Relaxed structures: amorphous In91Ge9 oxide

A learned potential made each cell by melting and quenching, and DFT then relaxed it at 0 K.

A cell of the glass, with its volume free (Ge3In36O60), relaxed in r2SCAN+rVV10:
99
Lattice="10.8561 0 0 0 10.8561 0 0 0 10.8561" pbc="T T T"
O 6.394 3.884 0.254
In 9.937 4.836 0.375
O 2.648 6.001 0.42
O 4.355 9.539 0.511
In 4.197 7.44 0.561
O 8.202 0.955 0.735
In 6.534 10.395 0.65
O 0.425 0.699 0.785
O 0.752 3.619 0.961
In 2.457 0.075 1.064
In 0.073 8.503 1.25
In 6.998 5.623 1.307
In 4.978 2.9 1.577
O 0.038 6.457 1.834
O 1.927 9.091 1.937
O 8.864 4.313 2.123
In 1.728 5.091 2.239
In 10.666 2.06 2.271
O 3.628 1.186 2.373
O 4.681 7.069 2.614
O 7.721 7.087 2.617
O 3.406 3.864 2.669
O 6.759 9.93 2.729
O 6.276 1.842 2.889
O 6.07 4.548 2.882
O 10.125 9.637 2.99
In 9.394 6.135 3.323
In 3.003 8.134 3.372
In 5.151 0.28 3.526
O 1.181 0.769 3.486
O 0.79 3.548 3.54
In 7.6 3.26 3.653
O 9.193 1.775 3.815
O 2.386 6.215 3.935
In 6.314 7.968 3.859
In 2.633 2.301 4.147
In 4.475 5.205 4.055
In 8.362 10.545 4.113
O 4.547 9.246 4.223
Ge 0.447 10.202 4.22
O 10.427 7.264 4.744
O 8.782 4.783 4.811
O 1.74 9.145 4.849
O 7.82 8.729 5.078
In 10.505 3.415 5.228
O 4.128 0.869 5.298
O 5.738 6.456 5.346
O 3.758 3.748 5.403
O 6.568 3.37 5.559
O 10.136 10.49 5.559
In 1.344 6.834 5.716
O 1.38 2.18 5.947
In 3.615 9.73 6.046
O 7.239 0.502 6.104
O 3.32 7.39 6.24
In 7.227 5.129 6.331
In 9.207 7.768 6.295
O 0.674 4.948 6.419
In 5.389 2.058 6.557
O 9.324 3.007 6.856
O 5.437 8.823 6.95
In 9.149 0.989 7.004
In 2.437 3.91 6.982
Ge 4.811 7.17 7.184
O 8.67 6.089 7.562
O 0.553 7.49 7.561
O 2.303 10.067 7.597
O 3.578 2.249 7.826
O 5.801 5.838 7.812
In 1.707 1.213 7.856
O 8.836 8.983 7.911
In 6.857 10.099 7.898
In 10.14 4.457 8.16
O 5.023 0.241 8.368
O 10.712 0.39 8.427
O 1.038 3.081 8.537
In 0.292 9.241 8.529
O 5.866 2.853 8.608
O 3.114 5.09 8.598
O 8.092 0.78 8.826
O 3.962 7.637 8.846
In 1.969 6.807 9.202
In 3.662 9.667 9.282
Ge 4.464 1.731 9.411
In 5.129 4.772 9.514
In 8.242 7.717 9.533
O 0.384 5.503 9.654
O 9.216 3.446 9.808
O 6.784 9.153 9.847
O 2.901 0.755 9.93
In 7.44 2.401 10.098
O 1.695 8.747 10.056
In 1.964 3.947 10.157
In 9.691 0.377 10.319
O 9.832 9.068 10.442
O 3.87 3.194 10.488
O 5.75 6.415 10.666
O 5.548 1.286 10.846
O 8.545 6.287 10.846

A cell of the glass, with its volume free (Ge3In36O60), relaxed in r2SCAN+rVV10:
99
Lattice="10.9173 0 0 0 10.9173 0 0 0 10.9173" pbc="T T T"
O 10.312 0.094 0.081
Ge 2.332 6.281 0.196
O 2.345 1.484 0.266
O 9.478 7.93 0.315
O 6.764 8.349 0.317
O 7.04 0.216 0.374
O 5.929 5.819 0.387
O 3.011 4.601 0.472
O 5.073 2.744 0.793
O 3.611 7.273 0.859
O 1.5 9.353 0.863
In 0.349 1.704 0.962
O 4.564 10.362 1.154
In 7.029 2.1 1.255
O 0.927 6.155 1.276
In 7.98 6.654 1.445
In 10.444 9.459 1.499
In 4.872 4.719 1.726
In 3.769 1.232 1.899
O 10.845 3.451 1.867
In 6.273 9.449 2.052
In 2.996 8.996 2.217
In 1.662 4.458 2.451
O 10.85 0.466 2.743
O 8.194 2.333 2.937
O 2.383 2.501 2.922
O 6.441 4.559 3.066
O 9.184 5.912 3.125
O 7.132 7.623 3.114
O 7.709 10.391 3.198
O 3.582 4.977 3.409
O 10.051 8.659 3.366
O 5.174 1.817 3.457
In 9.674 3.918 3.533
O 2.098 7.595 3.533
O 4.698 8.679 3.454
O 2.94 10.815 3.482
In 0.162 6.976 3.945
In 9.143 0.72 3.997
In 1.28 1.057 4.263
O 0.629 4.915 4.262
In 6.697 2.859 4.414
In 3.771 3.044 4.495
In 7.217 5.945 4.485
In 8.262 8.817 4.533
In 3.751 6.932 4.587
O 10.234 2.27 4.946
In 4.362 10.16 5.01
O 8.177 4.19 5.151
O 2.069 2.622 5.595
O 5.506 6.345 5.711
O 6.439 9.409 5.706
O 9.257 10.355 5.76
O 5.188 3.593 5.949
O 8.439 7.1 5.906
O 1.418 10.895 6.007
O 7.373 1.672 6.068
O 0.294 7.331 6.136
O 4.355 0.937 6.201
O 3.715 8.519 6.201
In 1.29 4.389 6.328
O 2.71 5.892 6.25
In 9.033 2.972 6.635
O 10.29 4.807 6.896
Ge 9.826 6.549 6.892
In 5.636 7.952 7.135
In 7.52 10.634 7.054
In 2.564 1.338 7.299
In 4.324 5.013 7.326
In 10.887 10.341 7.373
In 5.626 2.158 7.506
In 2.277 7.615 7.589
O 2.687 3.58 7.983
O 9.723 1.936 8.358
O 8.216 4.019 8.396
O 4.128 6.821 8.411
O 1.075 8.961 8.47
O 6.432 9.375 8.518
O 9.07 9.957 8.478
O 9.605 6.969 8.565
O 1.187 0.721 8.689
O 6.901 1.024 8.671
O 6.722 6.863 8.745
O 5.288 3.885 8.848
O 4.153 1.312 8.938
Ge 9.475 3.356 9.48
In 8.154 8.278 9.478
In 6.895 5.005 9.63
O 1.587 6.511 9.565
O 3.887 9.327 9.617
In 8.655 0.592 9.854
In 3.406 3.008 9.948
O 0.053 4.09 9.88
In 5.401 10.756 9.888
In 1.997 10.217 9.953
In 5.053 7.584 10.203
In 10.499 6.133 10.358
O 8.666 2.506 10.839
O 8.595 5.334 10.873

A cell of the glass, with its volume free (Ge3In36O60), relaxed in r2SCAN+rVV10:
99
Lattice="10.958 0 0 0 10.958 0 0 0 10.958" pbc="T T T"
O 8.622 1.167 0.108
In 3.399 7.555 0.066
O 6.732 5.337 0.157
In 1.788 10.817 0.183
O 10.73 10.329 0.5
In 0.045 5.522 0.719
In 7.991 3.329 0.803
O 3.905 3.845 1.019
O 5.799 10.768 1.14
O 3.19 1.079 1.186
O 5.022 7.4 1.349
O 2.556 9.199 1.325
O 2.101 6.313 1.368
In 5.088 2.093 1.523
In 6.599 8.751 1.541
O 10.591 7.489 1.639
O 1.089 3.688 1.651
O 9.48 4.535 1.751
In 9.397 0.303 1.916
In 5.868 5.731 2.192
In 4.041 10.366 2.335
O 6.431 3.736 2.354
O 8.492 2.109 2.678
In 2.717 4.528 2.698
In 1.538 7.861 2.699
O 8.287 9.745 2.796
In 10.431 3.071 2.92
O 7.325 7.122 2.925
O 0.088 0.978 2.987
In 9.355 7.945 3.268
O 5.519 1.327 3.438
O 5.441 9.276 3.458
O 4.388 5.325 3.626
O 0.166 8.907 3.895
O 2.795 2.851 4.045
In 6.98 2.796 4.13
O 2.912 7.963 4.237
O 3.033 10.697 4.229
In 6.972 10.361 4.36
O 1.475 5.324 4.476
In 0.957 10.665 4.502
O 9.296 6.486 4.698
In 4.044 1.452 4.971
O 10.26 3.529 4.962
In 7.243 6.821 5.065
O 7.899 1.063 5.241
In 3.322 6.2 5.203
In 4.254 9.089 5.331
O 7.171 4.62 5.352
In 1.41 3.316 5.503
O 7.791 8.858 5.642
O 0.589 1.263 5.765
O 5.311 7.152 5.794
O 5.383 10.79 5.826
In 10.826 6.06 5.957
In 9.595 1.888 6.085
O 5.575 2.532 6.073
O 2.85 2.073 6.747
O 1.651 7.105 6.806
O 1.296 9.899 6.823
Ge 7.52 4.254 7.047
O 3.64 5.308 7.043
In 6.633 0.93 7.123
O 0.776 4.503 7.191
O 10.215 7.728 7.201
O 7.993 2.606 7.373
In 4.32 3.418 7.433
O 8.947 5.181 7.521
O 4.134 8.811 7.473
In 8.521 8.872 7.63
In 1.495 0.834 7.78
Ge 0.804 8.474 7.79
In 5.172 6.934 7.927
O 10.493 1.837 8.022
O 6.16 4.697 8.139
O 7.177 7.398 8.355
O 8.034 10.84 8.377
In 2.101 5.814 8.496
In 10.402 3.875 8.691
O 5.362 0.349 8.75
Ge 4.214 9.944 8.821
O 10.419 9.569 8.867
O 2.649 10.659 9.178
O 3.627 3.248 9.33
O 1.557 7.807 9.347
In 9.911 0.554 9.587
In 8.049 5.901 9.56
O 4.018 6.134 9.561
O 8.828 3.934 9.941
O 1.049 4.609 9.946
O 0.971 1.499 10.068
O 9.895 6.572 10.132
O 4.727 8.94 10.121
In 6.844 0.163 10.328
In 5.154 4.314 10.255
O 6.234 2.418 10.766
In 9.976 8.51 10.753
In 2.203 2.994 10.897
O 7.943 9.19 10.925
